Relaxed structures: AlAs/In0.4375Al0.3125Ga0.25P on GaAs(001)

Each layer is strained to the substrate's lattice, and an alloy is one quasirandom cell.

A superlattice of the two layers (Al33As24Ga5In10P24), relaxed in r2SCAN:
96
Lattice="7.9917 0 0 0 7.9917 0 0 0 33.9052" pbc="T T T"
Al 4.002 4.033 0.719
Al 7.985 4.032 0.688
Al 4.001 7.956 0.692
Al 7.986 7.958 0.681
As 1.99 4.021 2.115
As 6.002 4.018 2.126
As 1.995 7.968 2.103
As 5.996 7.971 2.114
Al 1.995 1.997 3.508
Al 5.996 1.997 3.517
Al 1.994 5.997 3.552
Al 5.997 5.997 3.557
As 0.002 1.998 4.943
As 3.993 1.998 4.939
As 0.001 5.996 4.972
As 3.994 5.995 4.967
Al 0 0.007 6.376
Al 3.994 0.007 6.375
Al 0 3.991 6.377
Al 3.994 3.991 6.375
As 1.996 0.002 7.796
As 5.995 0.003 7.795
As 1.997 3.995 7.8
As 5.993 3.995 7.798
Al 1.995 1.996 9.217
Al 5.996 1.996 9.216
Al 1.995 5.997 9.22
Al 5.996 5.997 9.219
As -0.001 1.997 10.64
As 3.995 1.99 10.627
As 3.995 6.003 10.639
As 0 5.996 10.652
Al 3.995 3.989 12.035
Al 0 0.008 12.073
Al 3.995 0.008 12.067
Al 0 3.989 12.067
As 1.999 0.015 13.498
As 5.991 0.015 13.494
As 2.016 3.981 13.469
As 5.975 3.982 13.466
Al 2.017 2.011 14.935
Al 5.975 2.01 14.928
Al 2.016 5.982 14.877
Al 5.975 5.983 14.874
As 7.99 5.904 16.236
As 7.988 2.086 16.319
As 3.997 5.998 16.315
As 4.001 1.991 16.399
Al 3.997 4.033 17.774
Al 7.987 4.036 17.783
Al 3.999 7.95 17.797
In 7.989 7.953 17.822
P 2 4.092 19.084
P 5.987 4.091 19.1
P 2.118 7.898 19.216
P 5.875 7.89 19.229
In 2.037 2.038 20.591
In 5.953 2.033 20.599
Al 2.025 5.954 20.557
Ga 5.951 5.951 20.59
P 0.013 5.983 21.838
P 3.967 5.879 21.959
P 0.002 1.99 22.054
P 3.992 2.104 22.175
In 0.026 4.051 23.485
Ga 3.979 4.051 23.488
In 0.026 7.92 23.485
In 3.972 7.93 23.486
P 5.89 4.106 24.866
P 2.111 4.007 24.957
P 5.994 7.88 24.982
P 2.001 7.985 25.076
Al 2.039 2.033 26.345
In 5.957 2.033 26.33
Ga 2.034 5.96 26.323
Ga 5.955 5.955 26.32
P 7.99 5.872 27.57
P 0.1 2.117 27.705
P 3.994 5.987 27.698
P 3.9 2 27.834
In 0.019 7.94 29.032
Al 0.018 4.048 29.066
Al 3.978 4.044 29.084
Al 3.979 7.941 29.08
P 1.995 4.121 30.41
P 5.997 4.099 30.371
P 5.907 7.898 30.446
P 2.09 7.879 30.488
In 2.013 2.022 31.849
In 5.979 2.02 31.84
Ga 5.98 5.982 31.839
Al 2.011 5.981 31.88
P 4.004 5.977 33.226
P 7.983 5.993 33.195
P 3.999 2.012 33.397
P 7.988 2.002 33.364
